Relaxed surfaces of KZnAs (P4/nmm)

Miller indices refer to the conventional cell with roughly a = 4.2 Å, c = 7.8 Å. A slab's termination, or an adsorbate's site, needn't be the most stable one. Unless it was free, the lattice is the bulk crystal's, which may come from another functional.

A (001) slab (4 As, 4 K and 4 Zn atoms), relaxed in r2SCAN+rVV10:
12
Lattice="4.2875 0 0 0 4.2875 0 0 0 28.6403" pbc="T T F"
K 1.072 1.072 7.758
As 3.216 3.216 9.007
Zn 3.216 1.072 10.461
Zn 1.072 3.216 10.461
As 1.072 1.072 11.917
K 3.216 3.216 13.145
K 1.072 1.072 15.496
As 3.216 3.216 16.723
Zn 3.216 1.072 18.179
Zn 1.072 3.216 18.179
As 1.072 1.072 19.634
K 3.216 3.216 20.883

A (111) slab (10 As, 10 K and 10 Zn atoms), relaxed in r2SCAN+rVV10:
30
Lattice="6.0634 0 0 3.0317 8.2934 0 0 0 28.6041" pbc="T T F"
K 3.032 0.681 7.607
As 3.032 7.973 7.872
K 6.063 3.125 8.854
Zn 4.341 6.314 8.987
Zn 7.786 6.314 8.987
As 3.032 4.207 9.488
As 6.063 6.897 10.667
K 3.032 8.208 11.253
Zn 4.517 4.968 11.512
Zn 7.609 4.968 11.512
K 3.032 1.925 11.787
As 6.063 3.104 12.325
As 3.032 5.784 13.489
K 6.063 6.883 13.889
Zn 1.513 3.86 14.302
Zn 4.55 3.86 14.302
K 6.063 0.838 14.715
As 3.032 1.937 15.115
As 6.063 4.617 16.279
K 3.032 5.796 16.817
Zn 1.546 2.752 17.092
Zn 4.517 2.752 17.092
K 6.063 7.806 17.351
As 6.063 0.823 17.937
As 3.032 3.514 19.116
Zn 1.723 1.407 19.618
Zn 4.341 1.407 19.618
K 6.063 4.596 19.75
As 6.063 8.041 20.732
K 3.032 7.04 20.997

A (100) slab (8 As, 8 K and 8 Zn atoms), relaxed in r2SCAN+rVV10:
24
Lattice="4.2875 0 0 0 7.7194 0 0 0 30.5662" pbc="T T F"
K 3.216 2.476 7.485
As 3.216 6.285 7.761
Zn 1.072 7.406 8.068
As 1.072 1.484 9.859
Zn 3.216 7.658 9.939
K 1.072 4.893 9.959
K 3.216 2.656 12.039
Zn 1.072 7.709 12.047
As 3.216 6.265 12.109
As 1.072 1.454 14.174
K 1.072 5.038 14.232
Zn 3.216 7.715 14.232
Zn 1.072 0.004 16.334
K 3.216 2.682 16.334
As 3.216 6.265 16.392
Zn 3.216 0.011 18.52
As 1.072 1.455 18.457
K 1.072 5.063 18.527
Zn 1.072 0.061 20.628
K 3.216 2.827 20.607
As 3.216 6.235 20.707
Zn 3.216 0.313 22.498
As 1.072 1.434 22.805
K 1.072 5.243 23.081

A (101) slab (8 As, 8 K and 8 Zn atoms), relaxed in r2SCAN+rVV10:
24
Lattice="4.2875 0 0 0 8.8301 0 0 0 29.8236" pbc="T T F"
K 1.072 1.851 7.704
Zn 1.072 7.272 8.7
As 3.216 8.528 8.935
As 1.072 4.925 9.468
Zn 3.216 6.146 10.206
K 3.216 2.837 10.78
K 1.072 8.596 11.602
Zn 1.072 5.183 12.07
As 3.216 6.449 12.807
As 1.072 2.884 13.258
Zn 3.216 4.146 13.973
K 3.216 0.78 14.563
K 1.072 6.471 15.261
Zn 1.072 3.106 15.85
As 3.216 4.367 16.566
As 1.072 0.803 17.016
Zn 3.216 2.068 17.754
K 3.216 7.485 18.221
K 1.072 4.415 19.044
Zn 1.072 1.106 19.618
As 3.216 2.326 20.355
As 1.072 7.553 20.889
Zn 3.216 8.809 21.124
K 3.216 5.4 22.12

A (221) slab (14 As, 14 K and 14 Zn atoms), relaxed in r2SCAN+rVV10:
42
Lattice="6.0634 0 0 3.0317 15.7336 0 0 0 25.9721" pbc="T T F"
K 6.061 9.557 7.722
As 3.013 8.637 8.17
Zn 7.634 15.068 8.358
K 3.121 12.161 8.508
As 6.106 13.44 8.912
K 2.921 1.861 9.465
As 6.004 0.678 9.601
Zn 1.713 7.239 9.616
Zn 4.334 7.234 9.581
K 6.05 4.197 10.014
As 3.039 5.26 10.481
Zn 4.551 14.646 10.586
Zn 7.551 14.589 10.892
As 6.04 8.111 11.15
K 3.019 9.5 11.443
K 6.097 11.632 11.56
As 3.092 12.878 11.878
Zn 4.53 6.353 12.336
Zn 1.531 6.361 12.355
As 2.971 0.026 12.525
K 6.03 1.256 12.784
K 3.065 3.397 13.188
As 6.124 4.628 13.447
Zn 4.533 14.026 13.617
Zn 7.597 14.034 13.636
As 2.971 7.509 14.094
K 6.03 8.755 14.412
K 3.044 10.888 14.53
As 6.087 12.276 14.822
Zn 4.576 5.798 15.08
Zn 1.512 5.742 15.386
As 3.024 15.127 15.491
K 3.046 0.457 15.958
As 3.091 3.976 16.372
Zn 4.35 13.148 16.356
Zn 7.793 13.153 16.391
K 6.174 2.793 16.507
As 6.021 6.948 17.06
K 2.942 8.227 17.464
Zn 4.493 5.319 17.614
As 3.05 11.75 17.802
K 6.066 10.83 18.25

A (311) slab (16 As, 16 K and 16 Zn atoms), relaxed in r2SCAN+rVV10:
48
Lattice="8.8301 0 0 -2.5848 12.0341 0 0 0 27.0743" pbc="T T F"
As 6.066 9.717 7.902
K 0.489 8.206 8.096
Zn 4.097 8.519 8.488
K 1.713 0.02 8.841
As 3.91 6.204 9.157
K 7.151 4.613 9.408
Zn 4.869 10.805 9.64
Zn 1.843 5.226 9.862
As 2.461 10.125 9.869
As 1.754 2.858 10.445
K 4.995 1.186 10.814
K 6.189 8.141 10.842
Zn 2.739 7.737 10.884
Zn -0.274 1.799 11.232
As 0.318 6.675 11.231
As 5.978 11.441 11.84
K 4.01 4.778 12.098
Zn 0.54 4.318 12.236
K 0.264 9.804 12.248
Zn 3.61 10.279 12.182
As 7.004 3.221 12.54
As 3.905 7.912 13.221
K 1.926 1.336 13.421
Zn 1.616 6.851 13.51
Zn 7.214 0.786 13.564
K 6.904 6.301 13.653
As 2.34 11.76 13.853
As 1.826 4.417 14.534
Zn -0.54 3.319 14.838
K 5.981 9.868 14.826
Zn 2.635 9.393 14.893
K 4.821 2.86 14.976
As 0.267 8.231 15.234
As 8.512 0.963 15.843
Zn 0.274 5.838 15.842
K 0.056 11.531 16.232
Zn 3.506 11.935 16.191
K 3.836 6.452 16.261
As 7.076 4.78 16.63
Zn 6.987 2.411 17.213
As 3.785 9.547 17.205
Zn 1.376 8.866 17.434
K 1.679 3.025 17.667
As 4.92 1.433 17.917
K 7.118 7.618 18.233
Zn 2.148 11.152 18.586
K 5.756 11.466 18.978
As 0.18 9.955 19.172

A (113) slab (12 As, 12 K and 12 Zn atoms), relaxed in r2SCAN+rVV10:
36
Lattice="6.0634 0 0 3.0317 11.9294 0 0 0 27.4944" pbc="T T F"
K 3.032 11.855 7.773
As 3.032 0.545 8.749
As 3.032 4.616 8.941
Zn 1.725 2.629 9.234
Zn 4.338 2.629 9.234
K 6.063 5.463 9.385
K 6.063 9.398 9.674
As 3.032 10.211 10.686
Zn 1.543 0.289 10.902
Zn 4.52 0.289 10.902
As 6.063 2.407 11.01
K 3.032 7.062 11.508
K 3.032 3.281 12.085
As 6.063 7.911 12.576
Zn 4.535 9.958 12.805
Zn 7.592 9.958 12.805
As 3.032 0.113 12.987
K 6.063 4.855 13.543
K 6.063 0.884 13.951
As 3.032 5.626 14.507
Zn 4.56 7.711 14.69
Zn 7.567 7.711 14.69
As 3.032 9.758 14.918
K 3.032 2.459 15.41
K 6.063 10.607 15.986
As 6.063 3.332 16.485
Zn 1.543 5.451 16.592
Zn 4.52 5.451 16.592
As 6.063 7.458 16.808
K 3.032 8.271 17.82
K 6.063 0.277 18.11
Zn 1.725 3.111 18.26
Zn 4.338 3.111 18.26
As 3.032 1.124 18.553
As 3.032 5.194 18.746
K 6.063 5.814 19.721

A (301) slab (16 As, 16 K and 16 Zn atoms), relaxed in r2SCAN+rVV10:
48
Lattice="4.2875 0 0 0 23.5517 0 0 0 26.6301" pbc="T T F"
As 1.072 6.619 7.698
K 3.216 21.025 7.743
K 1.072 10.145 8.355
K 3.216 4.198 8.455
Zn 3.216 7.477 8.454
As 3.216 0.738 8.757
Zn 1.072 23.171 8.991
As 1.072 13.667 9.336
K 1.072 17.268 9.773
Zn 3.216 14.647 9.913
Zn 1.072 7.118 10.194
As 1.072 20.991 10.288
As 3.216 8.715 10.608
Zn 3.216 22.537 10.69
K 1.072 1.916 11.168
K 3.216 11.877 11.312
Zn 1.072 14.556 11.78
As 1.072 5.278 11.907
As 3.216 16.072 12.028
Zn 3.216 6.681 12.236
K 3.216 19.479 12.283
Zn 1.072 22.148 12.728
As 3.216 0.014 12.976
K 1.072 9.208 12.953
K 3.216 3.631 13.677
As 1.072 12.825 13.654
Zn 3.216 14.243 13.902
K 1.072 16.912 14.347
Zn 1.072 6.158 14.394
As 1.072 20.318 14.603
As 3.216 7.561 14.723
Zn 3.216 21.835 14.85
K 1.072 0.962 15.318
K 3.216 10.923 15.462
Zn 1.072 13.854 15.94
As 1.072 4.124 16.022
As 3.216 15.4 16.342
Zn 3.216 5.721 16.436
Zn 1.072 21.744 16.717
K 3.216 19.123 16.857
As 3.216 22.724 17.294
Zn 3.216 13.22 17.639
As 1.072 12.101 17.873
Zn 1.072 5.362 18.176
K 1.072 8.641 18.175
K 3.216 2.694 18.275
As 3.216 6.22 18.932
K 1.072 15.366 18.887
